Relaxed structures: Fm-3m NaCl(100) on P4/nmm LaOF(100)

3 cells of NaCl(100) on 2 of LaOF(100), with [011] along [010]; the film is strained by +3.4% and −1.6% in the plane and −0.2% along its normal. The learned potential PET-MAD placed the film on the substrate, for up to three pairs of terminations. DFT then relaxed up to 6 Å on each side of the interface, with the rest of the substrate held and the rest of the film rigid, and the same atoms of each slab alone.

The interface (21 Cl, 18 F, 18 La, 21 Na and 18 O atoms), relaxed in r2SCAN+rVV10:
96
Lattice="4.0587 0 0 0 11.5943 0 0 0 50.4" pbc="T T F"
O 0.004 0.122 7.459
La 2.029 1.296 7.548
F 0.006 2.889 7.531
O 0.004 5.92 7.459
La 2.029 7.093 7.548
F 0.006 8.686 7.531
La 4.058 4.572 9.387
La 4.058 10.369 9.387
O 2.028 0.053 9.456
F 2.03 2.913 9.478
O 2.028 5.85 9.456
F 2.03 8.71 9.478
La 2.028 1.248 11.544
F 0 2.899 11.511
O 0 5.788 11.505
La 2.028 7.045 11.544
F 0 8.696 11.511
O 0 11.585 11.505
O 2.029 0 13.547
F 2.029 2.899 13.547
La 0 4.543 13.547
O 2.029 5.797 13.547
F 2.029 8.696 13.547
La 0 10.34 13.547
O 0 0 15.576
La 2.029 1.254 15.576
F 0 2.899 15.576
O 0 5.797 15.576
La 2.029 7.052 15.576
F 0 8.696 15.576
O 2.029 0 17.605
F 2.029 2.899 17.605
La 0 4.543 17.605
O 2.029 5.797 17.605
F 2.029 8.696 17.605
La 0 10.34 17.605
O 0 0.024 19.616
La 2.029 1.282 19.6
La 2.029 7.036 19.62
F 0 8.694 19.629
F 0 2.916 19.662
O 0 5.785 19.663
O 2.029 0.025 21.631
F 2.029 8.71 21.626
F 2.029 2.924 21.679
O 2.029 5.806 21.688
La 0 10.37 21.681
La 0 4.584 21.812
La 2.029 1.284 23.545
O 0 0.084 23.647
La 2.029 7.165 23.561
F 0 8.806 23.646
O 0 6.03 23.733
F 0 2.86 23.751
Na 0 10.226 25.551
Cl 2.029 4.35 26.222
Na 0 2.564 26.348
Na 0 6.142 26.277
Cl 2.029 8.226 26.306
Cl 2.029 0.569 26.378
Cl 4.057 6.301 29.038
Cl 4.057 10.172 29.046
Na 2.028 0.46 29.108
Cl 4.057 2.453 29.074
Na 2.028 4.379 29.07
Na 2.028 8.287 29.071
Cl 2.028 0.51 31.842
Na 4.057 2.443 31.842
Cl 2.028 4.375 31.842
Na 4.057 6.308 31.842
Cl 2.028 8.24 31.842
Na 4.057 10.172 31.842
Na 2.028 0.51 34.613
Cl 4.057 2.443 34.613
Na 2.028 4.375 34.613
Cl 4.057 6.308 34.613
Na 2.028 8.24 34.613
Cl 4.057 10.172 34.613
Cl 2.028 0.51 37.384
Na 4.057 2.443 37.384
Cl 2.028 4.375 37.384
Na 4.057 6.308 37.384
Cl 2.028 8.24 37.384
Na 4.057 10.172 37.384
Cl 4.058 2.442 40.142
Cl 4.058 6.307 40.142
Cl 4.058 10.172 40.142
Na 2.038 0.516 40.173
Na 2.038 4.381 40.173
Na 2.038 8.246 40.173
Na 0.001 2.442 42.872
Na 0.001 6.307 42.872
Na 0.001 10.172 42.872
Cl 2.029 0.508 42.976
Cl 2.029 4.373 42.976
Cl 2.029 8.238 42.976

The strained slab of Fm-3m NaCl(100) alone (21 Cl and 21 Na atoms), relaxed in r2SCAN+rVV10:
42
Lattice="4.0587 0 0 0 11.5943 0 0 0 30.24" pbc="T T F"
Cl 2.026 0.498 6.76
Cl 2.027 4.364 6.763
Cl 2.026 8.228 6.758
Na 4.057 2.435 6.868
Na 4.056 6.292 6.866
Na 4.056 10.16 6.867
Na 2.023 8.234 9.55
Na 2.025 0.496 9.55
Cl 4.053 2.431 9.589
Na 2.023 4.366 9.561
Cl 4.053 6.299 9.588
Cl 4.054 10.161 9.588
Cl 2.025 0.502 12.347
Na 4.055 2.434 12.347
Cl 2.025 4.366 12.347
Na 4.055 6.299 12.347
Cl 2.025 8.231 12.347
Na 4.055 10.164 12.347
Na 2.025 0.502 15.119
Cl 4.055 2.434 15.119
Na 2.025 4.366 15.119
Cl 4.055 6.299 15.119
Na 2.025 8.231 15.119
Cl 4.055 10.164 15.119
Cl 2.025 0.502 17.89
Na 4.055 2.434 17.89
Cl 2.025 4.366 17.89
Na 4.055 6.299 17.89
Cl 2.025 8.231 17.89
Na 4.055 10.164 17.89
Cl 4.055 2.434 20.648
Cl 4.055 6.298 20.648
Cl 4.055 10.163 20.648
Na 2.036 0.507 20.679
Na 2.036 4.372 20.679
Na 2.036 8.237 20.679
Na 4.057 2.434 23.378
Na 4.057 6.298 23.378
Na 4.057 10.163 23.378
Cl 2.027 0.499 23.482
Cl 2.027 4.364 23.482
Cl 2.027 8.229 23.482
